Relaxed structures from a DFT study of these cases:
- a 2-atom Pt cluster on bare ZrN(100)
- a single Pt adatom on bare ZrN(100)
- a 3-atom Pt cluster on bare ZrN(100)
- a 4-atom Pt cluster on bare ZrN(100)
- a 5-atom Pt cluster on bare ZrN(100)
- a 6-atom Pt cluster on bare ZrN(100)

They can include metastable forms and reference structures, such as a clean host or a free molecule. Learned potentials proposed many of the starting structures, and made any amorphous part.

A slab (N52Pt2Zr52), relaxed in RPBE with the first 52 atoms held:
106
Lattice="11.6696 0 0 0 11.6696 0 0 0 25.4" pbc="T T F"
N 0 0 2
Zr 2.244 0.449 2
N 4.488 0.898 2
Zr 6.732 1.346 2
N 8.977 1.795 2
Zr 11.221 2.244 2
N 1.795 2.693 2
Zr 4.04 3.142 2
N 6.284 3.591 2
Zr 8.528 4.04 2
N 10.772 4.488 2
Zr 1.346 4.937 2
N 3.591 5.386 2
Zr 5.835 5.835 2
N 8.079 6.284 2
Zr 10.323 6.732 2
N 0.898 7.181 2
Zr 3.142 7.63 2
N 5.386 8.079 2
Zr 7.63 8.528 2
N 9.874 8.977 2
Zr 0.449 9.425 2
N 2.693 9.874 2
Zr 4.937 10.323 2
N 7.181 10.772 2
Zr 9.425 11.221 2
Zr 0 0 4.289
N 2.244 0.449 4.289
Zr 4.488 0.898 4.289
N 6.732 1.346 4.289
Zr 8.977 1.795 4.289
N 11.221 2.244 4.289
Zr 1.795 2.693 4.289
N 4.04 3.142 4.289
Zr 6.284 3.591 4.289
N 8.528 4.04 4.289
Zr 10.772 4.488 4.289
N 1.346 4.937 4.289
Zr 3.591 5.386 4.289
N 5.835 5.835 4.289
Zr 8.079 6.284 4.289
N 10.323 6.732 4.289
Zr 0.898 7.181 4.289
N 3.142 7.63 4.289
Zr 5.386 8.079 4.289
N 7.63 8.528 4.289
Zr 9.874 8.977 4.289
N 0.449 9.425 4.289
Zr 2.693 9.874 4.289
N 4.937 10.323 4.289
Zr 7.181 10.772 4.289
N 9.425 11.221 4.289
Zr 2.242 0.449 6.623
N 4.491 0.893 6.641
Zr 6.732 1.35 6.613
N 8.978 1.791 6.64
Zr 11.221 2.246 6.623
N 1.795 2.693 6.636
Zr 4.039 3.14 6.623
N 6.283 3.595 6.64
Zr 8.528 4.036 6.614
N 10.769 4.493 6.64
Zr 1.349 4.937 6.623
N 3.595 5.389 6.641
Zr 5.838 5.838 6.615
Zr 10.32 6.735 6.615
N 0.893 7.18 6.64
Zr 3.138 7.63 6.613
Zr 7.63 8.528 6.578
Zr 0.453 9.426 6.613
N 2.697 9.875 6.64
Zr 4.941 10.32 6.614
Zr 9.422 11.217 6.615
N 11.665 11.667 6.641
N 8.08 6.283 6.694
N 5.385 8.078 6.694
N 9.875 8.978 6.694
N 7.18 10.773 6.694
N 7.632 8.528 8.698
Zr 0.006 0.01 8.837
Zr 4.478 0.904 8.837
Zr 8.98 1.804 8.835
Zr 1.795 2.693 8.84
Zr 6.28 3.583 8.834
Zr 10.781 4.483 8.837
Zr 3.585 5.376 8.837
Zr 0.906 7.177 8.835
Zr 2.684 9.878 8.834
Zr 8.081 6.269 8.932
Zr 5.373 8.076 8.934
Zr 9.888 8.979 8.932
Zr 7.178 10.785 8.934
N 2.245 0.449 9.007
N 6.735 1.33 8.999
N 11.221 2.243 9.006
N 4.039 3.143 9.007
N 8.525 4.056 9.001
N 1.345 4.937 9.006
N 5.831 5.827 8.954
N 10.331 6.729 8.955
N 3.158 7.633 9
N 0.433 9.423 9
N 4.929 10.327 8.953
N 9.429 11.229 8.954
Pt 7.619 8.531 10.78
Pt 7.584 8.539 13.155

A slab (N52Pt2Zr52), relaxed in PBEsol with the first 52 atoms held:
106
Lattice="11.6696 0 0 0 11.6696 0 0 0 25.4" pbc="T T F"
N 0 0 2
Zr 2.244 0.449 2
N 4.488 0.898 2
Zr 6.732 1.346 2
N 8.977 1.795 2
Zr 11.221 2.244 2
N 1.795 2.693 2
Zr 4.04 3.142 2
N 6.284 3.591 2
Zr 8.528 4.04 2
N 10.772 4.488 2
Zr 1.346 4.937 2
N 3.591 5.386 2
Zr 5.835 5.835 2
N 8.079 6.284 2
Zr 10.323 6.732 2
N 0.898 7.181 2
Zr 3.142 7.63 2
N 5.386 8.079 2
Zr 7.63 8.528 2
N 9.874 8.977 2
Zr 0.449 9.425 2
N 2.693 9.874 2
Zr 4.937 10.323 2
N 7.181 10.772 2
Zr 9.425 11.221 2
Zr 0 0 4.289
N 2.244 0.449 4.289
Zr 4.488 0.898 4.289
N 6.732 1.346 4.289
Zr 8.977 1.795 4.289
N 11.221 2.244 4.289
Zr 1.795 2.693 4.289
N 4.04 3.142 4.289
Zr 6.284 3.591 4.289
N 8.528 4.04 4.289
Zr 10.772 4.488 4.289
N 1.346 4.937 4.289
Zr 3.591 5.386 4.289
N 5.835 5.835 4.289
Zr 8.079 6.284 4.289
N 10.323 6.732 4.289
Zr 0.898 7.181 4.289
N 3.142 7.63 4.289
Zr 5.386 8.079 4.289
N 7.63 8.528 4.289
Zr 9.874 8.977 4.289
N 0.449 9.425 4.289
Zr 2.693 9.874 4.289
N 4.937 10.323 4.289
Zr 7.181 10.772 4.289
N 9.425 11.221 4.289
Zr 6.732 1.351 6.549
Zr 8.528 4.035 6.55
Zr 3.138 7.63 6.55
Zr 7.63 8.528 6.522
Zr 0.453 9.425 6.549
Zr 2.242 0.449 6.557
N 4.491 0.894 6.584
N 8.978 1.791 6.583
Zr 11.221 2.246 6.558
N 1.795 2.693 6.579
Zr 4.039 3.14 6.557
N 6.282 3.595 6.583
N 10.769 4.492 6.583
Zr 1.348 4.937 6.557
N 3.595 5.389 6.583
Zr 5.838 5.838 6.553
N 8.081 6.281 6.628
Zr 10.32 6.735 6.553
N 0.894 7.18 6.583
N 5.383 8.077 6.629
N 9.877 8.978 6.628
N 2.697 9.876 6.583
Zr 4.941 10.32 6.553
N 7.18 10.775 6.629
Zr 9.422 11.217 6.553
N 11.665 11.667 6.583
N 7.632 8.528 8.6
Zr 0.006 0.009 8.733
Zr 4.479 0.903 8.733
Zr 8.98 1.804 8.731
Zr 1.795 2.693 8.735
Zr 6.28 3.583 8.731
Zr 10.781 4.483 8.733
Zr 3.586 5.377 8.733
Zr 0.905 7.178 8.731
Zr 2.685 9.878 8.731
N 5.83 5.826 8.843
Zr 8.082 6.268 8.818
N 10.332 6.728 8.844
Zr 5.371 8.075 8.819
Zr 9.889 8.979 8.818
N 4.928 10.328 8.842
Zr 7.178 10.786 8.819
N 9.43 11.23 8.843
N 2.245 0.45 8.881
N 6.735 1.331 8.876
N 11.222 2.243 8.881
N 4.038 3.143 8.881
N 8.525 4.054 8.876
N 1.345 4.936 8.881
N 3.157 7.632 8.876
N 0.434 9.423 8.876
Pt 7.619 8.531 10.617
Pt 7.582 8.539 12.951

A slab (N52Pt3Zr52), relaxed in r2SCAN+rVV10 with the first 52 atoms held:
107
Lattice="11.6696 0 0 0 11.6696 0 0 0 25.4" pbc="T T F"
N 0 0 2
Zr 2.244 0.449 2
N 4.488 0.898 2
Zr 6.732 1.346 2
N 8.977 1.795 2
Zr 11.221 2.244 2
N 1.795 2.693 2
Zr 4.04 3.142 2
N 6.284 3.591 2
Zr 8.528 4.04 2
N 10.772 4.488 2
Zr 1.346 4.937 2
N 3.591 5.386 2
Zr 5.835 5.835 2
N 8.079 6.284 2
Zr 10.323 6.732 2
N 0.898 7.181 2
Zr 3.142 7.63 2
N 5.386 8.079 2
Zr 7.63 8.528 2
N 9.874 8.977 2
Zr 0.449 9.425 2
N 2.693 9.874 2
Zr 4.937 10.323 2
N 7.181 10.772 2
Zr 9.425 11.221 2
Zr 0 0 4.289
N 2.244 0.449 4.289
Zr 4.488 0.898 4.289
N 6.732 1.346 4.289
Zr 8.977 1.795 4.289
N 11.221 2.244 4.289
Zr 1.795 2.693 4.289
N 4.04 3.142 4.289
Zr 6.284 3.591 4.289
N 8.528 4.04 4.289
Zr 10.772 4.488 4.289
N 1.346 4.937 4.289
Zr 3.591 5.386 4.289
N 5.835 5.835 4.289
Zr 8.079 6.284 4.289
N 10.323 6.732 4.289
Zr 0.898 7.181 4.289
N 3.142 7.63 4.289
Zr 5.386 8.079 4.289
N 7.63 8.528 4.289
Zr 9.874 8.977 4.289
N 0.449 9.425 4.289
Zr 2.693 9.874 4.289
N 4.937 10.323 4.289
Zr 7.181 10.772 4.289
N 9.425 11.221 4.289
Zr 11.219 2.24 6.524
Zr 1.348 4.941 6.524
Zr 2.221 0.456 6.575
N 4.477 0.91 6.62
Zr 6.74 1.35 6.586
Zr 4.032 3.156 6.581
N 6.284 3.591 6.631
Zr 8.535 4.025 6.581
Zr 5.828 5.831 6.586
N 8.09 6.271 6.62
Zr 10.346 6.725 6.575
Zr 3.127 7.614 6.578
N 5.376 8.076 6.615
Zr 7.634 8.52 6.592
N 9.879 8.978 6.633
Zr 0.449 9.425 6.582
N 2.688 9.873 6.633
Zr 4.933 10.331 6.591
N 7.191 10.775 6.615
Zr 9.441 11.236 6.578
N 8.979 1.79 6.68
N 1.801 2.692 6.659
N 10.767 4.489 6.658
N 3.589 5.392 6.68
N 0.9 7.184 6.685
N 11.667 11.667 6.685
N 11.24 2.266 8.599
N 1.327 4.915 8.599
Zr 4.486 0.899 8.782
Zr 6.284 3.591 8.795
Zr 8.082 6.282 8.782
N 3.166 7.681 8.847
Zr 5.397 8.087 8.783
Zr 9.867 8.966 8.791
Zr 2.7 9.885 8.79
Zr 7.17 10.764 8.783
N 9.402 11.17 8.847
N 2.226 0.472 8.905
N 6.753 1.352 8.925
Zr 1.762 2.72 8.949
N 4.02 3.153 8.907
N 8.547 4.029 8.906
Zr 10.805 4.461 8.949
N 5.815 5.829 8.925
N 10.341 6.709 8.905
N 7.639 8.523 8.939
N 0.449 9.425 8.91
N 4.928 10.328 8.939
Zr 11.65 0.049 8.981
Zr 9.015 1.793 8.975
Zr 3.551 5.388 8.976
Zr 0.918 7.132 8.982
Pt 10.678 1.436 11.135
Pt 0.449 3.591 11.142
Pt 1.89 5.747 11.137

A slab (N52Pt3Zr52), relaxed in r2SCAN+rVV10 with the first 52 atoms held:
107
Lattice="11.6696 0 0 0 11.6696 0 0 0 25.4" pbc="T T F"
N 0 0 2
Zr 2.244 0.449 2
N 4.488 0.898 2
Zr 6.732 1.346 2
N 8.977 1.795 2
Zr 11.221 2.244 2
N 1.795 2.693 2
Zr 4.04 3.142 2
N 6.284 3.591 2
Zr 8.528 4.04 2
N 10.772 4.488 2
Zr 1.346 4.937 2
N 3.591 5.386 2
Zr 5.835 5.835 2
N 8.079 6.284 2
Zr 10.323 6.732 2
N 0.898 7.181 2
Zr 3.142 7.63 2
N 5.386 8.079 2
Zr 7.63 8.528 2
N 9.874 8.977 2
Zr 0.449 9.425 2
N 2.693 9.874 2
Zr 4.937 10.323 2
N 7.181 10.772 2
Zr 9.425 11.221 2
Zr 0 0 4.289
N 2.244 0.449 4.289
Zr 4.488 0.898 4.289
N 6.732 1.346 4.289
Zr 8.977 1.795 4.289
N 11.221 2.244 4.289
Zr 1.795 2.693 4.289
N 4.04 3.142 4.289
Zr 6.284 3.591 4.289
N 8.528 4.04 4.289
Zr 10.772 4.488 4.289
N 1.346 4.937 4.289
Zr 3.591 5.386 4.289
N 5.835 5.835 4.289
Zr 8.079 6.284 4.289
N 10.323 6.732 4.289
Zr 0.898 7.181 4.289
N 3.142 7.63 4.289
Zr 5.386 8.079 4.289
N 7.63 8.528 4.289
Zr 9.874 8.977 4.289
N 0.449 9.425 4.289
Zr 2.693 9.874 4.289
N 4.937 10.323 4.289
Zr 7.181 10.772 4.289
N 9.425 11.221 4.289
Zr 0.44 9.43 6.547
Zr 9.434 11.216 6.547
Zr 2.25 0.444 6.568
N 4.489 0.896 6.609
Zr 6.731 1.346 6.579
Zr 11.216 2.248 6.568
N 1.795 2.689 6.602
Zr 4.041 3.147 6.581
N 6.287 3.585 6.604
Zr 8.525 4.04 6.574
N 10.772 4.488 6.607
Zr 1.349 4.936 6.574
N 3.587 5.391 6.604
Zr 5.833 5.83 6.581
N 8.08 6.287 6.602
Zr 10.328 6.729 6.567
Zr 3.143 7.631 6.579
N 5.385 8.081 6.609
Zr 7.624 8.532 6.568
Zr 4.937 10.323 6.565
N 0.004 0.008 6.676
N 8.976 1.791 6.66
N 0.898 7.185 6.66
N 9.87 8.969 6.676
N 2.691 9.872 6.662
N 7.183 10.774 6.663
N 0.502 9.391 8.674
N 9.372 11.255 8.674
Zr 4.48 0.91 8.777
Zr 1.807 2.716 8.77
Zr 6.274 3.595 8.779
Zr 10.772 4.489 8.774
Zr 3.6 5.381 8.779
Zr 8.068 6.26 8.77
Zr 5.394 8.067 8.777
Zr 0.045 0.063 8.891
N 2.235 0.459 8.889
N 6.729 1.351 8.896
Zr 8.961 1.819 8.858
N 11.229 2.239 8.887
N 4.045 3.144 8.934
N 8.526 4.025 8.932
N 1.348 4.952 8.932
N 5.829 5.832 8.934
N 10.315 6.737 8.887
Zr 0.913 7.158 8.858
N 3.145 7.626 8.896
N 7.64 8.518 8.889
Zr 9.83 8.914 8.891
Zr 2.723 9.868 8.857
N 4.937 10.323 8.925
Zr 7.151 10.778 8.857
Pt 0.254 9.556 10.694
Pt 9.621 11.092 10.694
Pt 10.772 10.324 12.751

A slab (N52Pt3Zr52), relaxed in RPBE with the first 52 atoms held:
107
Lattice="11.6696 0 0 0 11.6696 0 0 0 25.4" pbc="T T F"
N 0 0 2
Zr 2.244 0.449 2
N 4.488 0.898 2
Zr 6.732 1.346 2
N 8.977 1.795 2
Zr 11.221 2.244 2
N 1.795 2.693 2
Zr 4.04 3.142 2
N 6.284 3.591 2
Zr 8.528 4.04 2
N 10.772 4.488 2
Zr 1.346 4.937 2
N 3.591 5.386 2
Zr 5.835 5.835 2
N 8.079 6.284 2
Zr 10.323 6.732 2
N 0.898 7.181 2
Zr 3.142 7.63 2
N 5.386 8.079 2
Zr 7.63 8.528 2
N 9.874 8.977 2
Zr 0.449 9.425 2
N 2.693 9.874 2
Zr 4.937 10.323 2
N 7.181 10.772 2
Zr 9.425 11.221 2
Zr 0 0 4.289
N 2.244 0.449 4.289
Zr 4.488 0.898 4.289
N 6.732 1.346 4.289
Zr 8.977 1.795 4.289
N 11.221 2.244 4.289
Zr 1.795 2.693 4.289
N 4.04 3.142 4.289
Zr 6.284 3.591 4.289
N 8.528 4.04 4.289
Zr 10.772 4.488 4.289
N 1.346 4.937 4.289
Zr 3.591 5.386 4.289
N 5.835 5.835 4.289
Zr 8.079 6.284 4.289
N 10.323 6.732 4.289
Zr 0.898 7.181 4.289
N 3.142 7.63 4.289
Zr 5.386 8.079 4.289
N 7.63 8.528 4.289
Zr 9.874 8.977 4.289
N 0.449 9.425 4.289
Zr 2.693 9.874 4.289
N 4.937 10.323 4.289
Zr 7.181 10.772 4.289
N 9.425 11.221 4.289
Zr 2.223 0.457 6.616
N 4.478 0.909 6.646
Zr 6.739 1.351 6.627
Zr 11.219 2.241 6.563
Zr 4.032 3.155 6.624
Zr 8.535 4.026 6.623
Zr 1.348 4.94 6.563
Zr 5.828 5.831 6.627
N 8.089 6.273 6.646
Zr 10.344 6.724 6.616
Zr 3.128 7.616 6.618
N 5.378 8.076 6.644
Zr 7.634 8.52 6.632
Zr 0.449 9.425 6.62
Zr 4.933 10.331 6.632
N 7.19 10.774 6.644
Zr 9.439 11.234 6.618
N 8.98 1.789 6.708
N 1.798 2.694 6.689
N 6.284 3.591 6.656
N 10.769 4.487 6.689
N 3.588 5.392 6.708
N 0.9 7.183 6.715
N 9.88 8.978 6.659
N 2.687 9.873 6.659
N 11.667 11.668 6.715
N 11.236 2.261 8.664
N 1.33 4.92 8.664
Zr 4.486 0.9 8.837
Zr 6.284 3.591 8.849
Zr 8.082 6.281 8.837
Zr 5.398 8.087 8.838
Zr 9.867 8.965 8.842
Zr 2.701 9.886 8.842
Zr 7.17 10.764 8.838
N 3.165 7.681 8.918
N 9.402 11.17 8.918
Zr 11.648 0.048 9.047
N 2.226 0.471 8.987
N 6.752 1.352 9.006
Zr 9.014 1.791 9.038
Zr 1.763 2.721 9.016
N 4.021 3.152 8.988
N 8.546 4.03 8.987
Zr 10.805 4.461 9.017
Zr 3.553 5.391 9.04
N 5.816 5.83 9.004
N 10.341 6.71 8.986
Zr 0.919 7.133 9.048
N 7.638 8.522 9.015
N 0.449 9.425 8.986
N 4.929 10.329 9.015
Pt 10.648 1.397 11.267
Pt 0.449 3.59 11.261
Pt 1.914 5.784 11.272

A slab (N52Pt3Zr52), relaxed in PBEsol with the first 52 atoms held:
107
Lattice="11.6696 0 0 0 11.6696 0 0 0 25.4" pbc="T T F"
N 0 0 2
Zr 2.244 0.449 2
N 4.488 0.898 2
Zr 6.732 1.346 2
N 8.977 1.795 2
Zr 11.221 2.244 2
N 1.795 2.693 2
Zr 4.04 3.142 2
N 6.284 3.591 2
Zr 8.528 4.04 2
N 10.772 4.488 2
Zr 1.346 4.937 2
N 3.591 5.386 2
Zr 5.835 5.835 2
N 8.079 6.284 2
Zr 10.323 6.732 2
N 0.898 7.181 2
Zr 3.142 7.63 2
N 5.386 8.079 2
Zr 7.63 8.528 2
N 9.874 8.977 2
Zr 0.449 9.425 2
N 2.693 9.874 2
Zr 4.937 10.323 2
N 7.181 10.772 2
Zr 9.425 11.221 2
Zr 0 0 4.289
N 2.244 0.449 4.289
Zr 4.488 0.898 4.289
N 6.732 1.346 4.289
Zr 8.977 1.795 4.289
N 11.221 2.244 4.289
Zr 1.795 2.693 4.289
N 4.04 3.142 4.289
Zr 6.284 3.591 4.289
N 8.528 4.04 4.289
Zr 10.772 4.488 4.289
N 1.346 4.937 4.289
Zr 3.591 5.386 4.289
N 5.835 5.835 4.289
Zr 8.079 6.284 4.289
N 10.323 6.732 4.289
Zr 0.898 7.181 4.289
N 3.142 7.63 4.289
Zr 5.386 8.079 4.289
N 7.63 8.528 4.289
Zr 9.874 8.977 4.289
N 0.449 9.425 4.289
Zr 2.693 9.874 4.289
N 4.937 10.323 4.289
Zr 7.181 10.772 4.289
N 9.425 11.221 4.289
Zr 11.217 2.239 6.505
Zr 1.35 4.943 6.505
N 11.667 0 6.649
Zr 2.225 0.454 6.555
N 4.48 0.907 6.587
Zr 6.74 1.35 6.562
N 8.98 1.791 6.645
N 1.799 2.693 6.625
Zr 4.035 3.154 6.559
N 6.284 3.591 6.595
Zr 8.533 4.027 6.559
N 10.768 4.488 6.625
N 3.587 5.391 6.644
Zr 5.828 5.832 6.562
N 8.087 6.275 6.587
Zr 10.342 6.727 6.555
N 0.9 7.182 6.649
Zr 3.128 7.616 6.56
N 5.379 8.077 6.586
Zr 7.633 8.522 6.564
N 9.878 8.978 6.598
Zr 0.449 9.425 6.56
N 2.689 9.873 6.598
Zr 4.934 10.329 6.564
N 7.188 10.774 6.586
Zr 9.439 11.235 6.56
N 11.244 2.272 8.575
N 1.323 4.909 8.575
Zr 4.486 0.9 8.733
Zr 6.284 3.591 8.744
Zr 8.081 6.282 8.733
Zr 5.394 8.086 8.736
Zr 9.867 8.968 8.741
Zr 2.7 9.883 8.741
Zr 7.173 10.765 8.736
N 3.169 7.684 8.822
N 9.398 11.167 8.821
Zr 11.655 0.043 8.909
N 2.233 0.467 8.863
N 6.749 1.351 8.879
Zr 9.009 1.796 8.904
Zr 1.767 2.717 8.882
N 4.027 3.149 8.864
N 8.54 4.033 8.864
Zr 10.8 4.465 8.882
Zr 3.558 5.385 8.905
N 5.818 5.83 8.879
N 10.335 6.715 8.863
Zr 0.912 7.138 8.909
N 7.636 8.523 8.887
N 0.449 9.426 8.866
N 4.931 10.328 8.887
Pt 10.683 1.445 11.046
Pt 1.884 5.738 11.047
Pt 0.449 3.591 11.062

A slab (N52Pt3Zr52), relaxed in RPBE with the first 52 atoms held:
107
Lattice="11.6696 0 0 0 11.6696 0 0 0 25.4" pbc="T T F"
N 0 0 2
Zr 2.244 0.449 2
N 4.488 0.898 2
Zr 6.732 1.346 2
N 8.977 1.795 2
Zr 11.221 2.244 2
N 1.795 2.693 2
Zr 4.04 3.142 2
N 6.284 3.591 2
Zr 8.528 4.04 2
N 10.772 4.488 2
Zr 1.346 4.937 2
N 3.591 5.386 2
Zr 5.835 5.835 2
N 8.079 6.284 2
Zr 10.323 6.732 2
N 0.898 7.181 2
Zr 3.142 7.63 2
N 5.386 8.079 2
Zr 7.63 8.528 2
N 9.874 8.977 2
Zr 0.449 9.425 2
N 2.693 9.874 2
Zr 4.937 10.323 2
N 7.181 10.772 2
Zr 9.425 11.221 2
Zr 0 0 4.289
N 2.244 0.449 4.289
Zr 4.488 0.898 4.289
N 6.732 1.346 4.289
Zr 8.977 1.795 4.289
N 11.221 2.244 4.289
Zr 1.795 2.693 4.289
N 4.04 3.142 4.289
Zr 6.284 3.591 4.289
N 8.528 4.04 4.289
Zr 10.772 4.488 4.289
N 1.346 4.937 4.289
Zr 3.591 5.386 4.289
N 5.835 5.835 4.289
Zr 8.079 6.284 4.289
N 10.323 6.732 4.289
Zr 0.898 7.181 4.289
N 3.142 7.63 4.289
Zr 5.386 8.079 4.289
N 7.63 8.528 4.289
Zr 9.874 8.977 4.289
N 0.449 9.425 4.289
Zr 2.693 9.874 4.289
N 4.937 10.323 4.289
Zr 7.181 10.772 4.289
N 9.425 11.221 4.289
Zr 2.249 0.446 6.608
N 4.489 0.896 6.638
Zr 6.731 1.346 6.62
Zr 11.217 2.247 6.608
N 1.795 2.691 6.63
Zr 4.041 3.147 6.62
N 6.286 3.586 6.634
Zr 8.525 4.04 6.613
N 10.772 4.488 6.636
Zr 1.349 4.936 6.613
N 3.588 5.39 6.634
Zr 5.834 5.83 6.62
N 8.08 6.286 6.63
Zr 10.327 6.729 6.608
Zr 3.143 7.63 6.62
N 5.385 8.081 6.638
Zr 7.625 8.531 6.608
Zr 0.441 9.43 6.588
Zr 4.937 10.323 6.604
Zr 9.433 11.216 6.588
N 0.003 0.005 6.71
N 8.976 1.791 6.689
N 0.898 7.186 6.689
N 9.871 8.971 6.71
N 2.69 9.873 6.691
N 7.184 10.774 6.691
Zr 4.48 0.91 8.832
Zr 1.807 2.717 8.825
Zr 6.274 3.596 8.836
Zr 10.772 4.489 8.829
Zr 3.6 5.38 8.837
Zr 8.067 6.26 8.825
Zr 5.394 8.066 8.832
N 0.5 9.392 8.751
N 9.374 11.254 8.751
Zr 8.959 1.821 8.914
Zr 0.915 7.155 8.913
Zr 2.725 9.867 8.911
Zr 7.149 10.779 8.911
Zr 0.044 0.062 8.954
N 2.236 0.459 8.968
N 6.727 1.352 8.975
N 11.23 2.241 8.966
N 4.044 3.144 9.011
N 8.526 4.028 9.013
N 1.348 4.949 9.013
N 5.83 5.833 9.011
N 10.314 6.736 8.966
N 3.147 7.625 8.975
N 7.638 8.517 8.968
Zr 9.83 8.914 8.954
N 4.937 10.323 9.008
Pt 0.267 9.547 10.805
Pt 9.608 11.1 10.805
Pt 10.773 10.324 12.906

A slab (N52Pt3Zr52), relaxed in PBEsol with the first 52 atoms held:
107
Lattice="11.6696 0 0 0 11.6696 0 0 0 25.4" pbc="T T F"
N 0 0 2
Zr 2.244 0.449 2
N 4.488 0.898 2
Zr 6.732 1.346 2
N 8.977 1.795 2
Zr 11.221 2.244 2
N 1.795 2.693 2
Zr 4.04 3.142 2
N 6.284 3.591 2
Zr 8.528 4.04 2
N 10.772 4.488 2
Zr 1.346 4.937 2
N 3.591 5.386 2
Zr 5.835 5.835 2
N 8.079 6.284 2
Zr 10.323 6.732 2
N 0.898 7.181 2
Zr 3.142 7.63 2
N 5.386 8.079 2
Zr 7.63 8.528 2
N 9.874 8.977 2
Zr 0.449 9.425 2
N 2.693 9.874 2
Zr 4.937 10.323 2
N 7.181 10.772 2
Zr 9.425 11.221 2
Zr 0 0 4.289
N 2.244 0.449 4.289
Zr 4.488 0.898 4.289
N 6.732 1.346 4.289
Zr 8.977 1.795 4.289
N 11.221 2.244 4.289
Zr 1.795 2.693 4.289
N 4.04 3.142 4.289
Zr 6.284 3.591 4.289
N 8.528 4.04 4.289
Zr 10.772 4.488 4.289
N 1.346 4.937 4.289
Zr 3.591 5.386 4.289
N 5.835 5.835 4.289
Zr 8.079 6.284 4.289
N 10.323 6.732 4.289
Zr 0.898 7.181 4.289
N 3.142 7.63 4.289
Zr 5.386 8.079 4.289
N 7.63 8.528 4.289
Zr 9.874 8.977 4.289
N 0.449 9.425 4.289
Zr 2.693 9.874 4.289
N 4.937 10.323 4.289
Zr 7.181 10.772 4.289
N 9.425 11.221 4.289
Zr 2.251 0.445 6.546
Zr 11.216 2.249 6.546
Zr 8.525 4.04 6.548
Zr 1.349 4.936 6.548
Zr 10.327 6.728 6.546
Zr 7.623 8.531 6.546
Zr 0.44 9.43 6.532
Zr 4.937 10.323 6.542
Zr 9.434 11.216 6.532
N 0.005 0.008 6.64
N 4.49 0.896 6.581
Zr 6.731 1.346 6.557
N 8.976 1.792 6.626
N 1.796 2.691 6.574
Zr 4.042 3.147 6.555
N 6.287 3.587 6.577
N 10.772 4.488 6.579
N 3.588 5.39 6.577
Zr 5.833 5.83 6.555
N 8.079 6.285 6.574
N 0.898 7.184 6.626
Zr 3.143 7.631 6.557
N 5.384 8.08 6.581
N 9.869 8.968 6.64
N 2.692 9.872 6.627
N 7.182 10.774 6.627
N 0.505 9.389 8.649
N 9.369 11.257 8.649
Zr 4.481 0.91 8.729
Zr 1.808 2.717 8.723
Zr 6.274 3.596 8.732
Zr 10.772 4.488 8.727
Zr 3.6 5.381 8.732
Zr 8.066 6.26 8.723
Zr 5.394 8.066 8.729
Zr 0.048 0.067 8.834
Zr 8.96 1.822 8.803
Zr 0.914 7.155 8.803
Zr 9.827 8.909 8.834
Zr 2.725 9.868 8.801
Zr 7.149 10.778 8.801
N 2.238 0.462 8.853
N 6.728 1.352 8.86
N 11.231 2.244 8.851
N 4.045 3.145 8.886
N 8.525 4.028 8.886
N 1.349 4.949 8.886
N 5.829 5.832 8.886
N 10.313 6.733 8.851
N 3.147 7.624 8.86
N 7.636 8.515 8.853
N 4.937 10.323 8.884
Pt 0.248 9.559 10.638
Pt 9.627 11.088 10.638
Pt 10.773 10.324 12.695

A slab (N52Pt4Zr52), relaxed in r2SCAN+rVV10 with the first 52 atoms held:
108
Lattice="11.6696 0 0 0 11.6696 0 0 0 25.4" pbc="T T F"
N 0 0 2
Zr 2.244 0.449 2
N 4.488 0.898 2
Zr 6.732 1.346 2
N 8.977 1.795 2
Zr 11.221 2.244 2
N 1.795 2.693 2
Zr 4.04 3.142 2
N 6.284 3.591 2
Zr 8.528 4.04 2
N 10.772 4.488 2
Zr 1.346 4.937 2
N 3.591 5.386 2
Zr 5.835 5.835 2
N 8.079 6.284 2
Zr 10.323 6.732 2
N 0.898 7.181 2
Zr 3.142 7.63 2
N 5.386 8.079 2
Zr 7.63 8.528 2
N 9.874 8.977 2
Zr 0.449 9.425 2
N 2.693 9.874 2
Zr 4.937 10.323 2
N 7.181 10.772 2
Zr 9.425 11.221 2
Zr 0 0 4.289
N 2.244 0.449 4.289
Zr 4.488 0.898 4.289
N 6.732 1.346 4.289
Zr 8.977 1.795 4.289
N 11.221 2.244 4.289
Zr 1.795 2.693 4.289
N 4.04 3.142 4.289
Zr 6.284 3.591 4.289
N 8.528 4.04 4.289
Zr 10.772 4.488 4.289
N 1.346 4.937 4.289
Zr 3.591 5.386 4.289
N 5.835 5.835 4.289
Zr 8.079 6.284 4.289
N 10.323 6.732 4.289
Zr 0.898 7.181 4.289
N 3.142 7.63 4.289
Zr 5.386 8.079 4.289
N 7.63 8.528 4.289
Zr 9.874 8.977 4.289
N 0.449 9.425 4.289
Zr 2.693 9.874 4.289
N 4.937 10.323 4.289
Zr 7.181 10.772 4.289
N 9.425 11.221 4.289
Zr 5.832 5.82 6.548
N 0 0.015 6.619
Zr 2.235 0.476 6.585
N 4.485 0.897 6.637
Zr 6.72 1.371 6.57
N 8.974 1.812 6.642
Zr 11.238 2.279 6.566
Zr 4.019 3.165 6.562
Zr 8.521 4.06 6.588
Zr 1.353 4.915 6.563
Zr 10.316 6.711 6.574
N 0.907 7.176 6.639
Zr 3.172 7.604 6.578
Zr 7.624 8.5 6.563
N 9.873 8.967 6.617
Zr 0.46 9.428 6.579
N 2.702 9.87 6.632
Zr 4.943 10.302 6.575
N 7.181 10.77 6.624
Zr 9.426 11.226 6.59
N 1.79 2.696 6.685
N 6.28 3.587 6.687
N 10.766 4.489 6.689
N 3.583 5.381 6.663
N 8.081 6.287 6.68
N 5.396 8.072 6.69
N 5.809 5.821 8.621
N 11.173 2.172 8.743
N 4.055 3.06 8.696
N 1.328 5.011 8.705
Zr 4.486 0.895 8.786
Zr 8.96 1.787 8.797
Zr 0.902 7.2 8.784
N 7.675 8.599 8.785
Zr 9.894 8.999 8.779
Zr 2.699 9.866 8.789
Zr 7.189 10.778 8.777
Zr 11.666 11.66 8.786
N 2.241 0.477 8.913
N 6.715 1.375 8.916
N 8.516 4.056 8.889
N 10.327 6.718 8.907
N 3.17 7.601 8.909
N 0.467 9.429 8.943
N 4.948 10.298 8.913
N 9.423 11.233 8.93
Zr 6.222 3.63 9.036
Zr 10.81 4.485 9.03
Zr 8.075 6.296 9.001
Zr 5.43 8.029 8.981
Zr 1.781 2.739 9.141
Zr 3.586 5.35 9.096
Pt 6.732 6.912 11.141
Pt 0.205 3.474 11.205
Pt 5.165 4.836 11.203
Pt 2.73 4.052 11.274
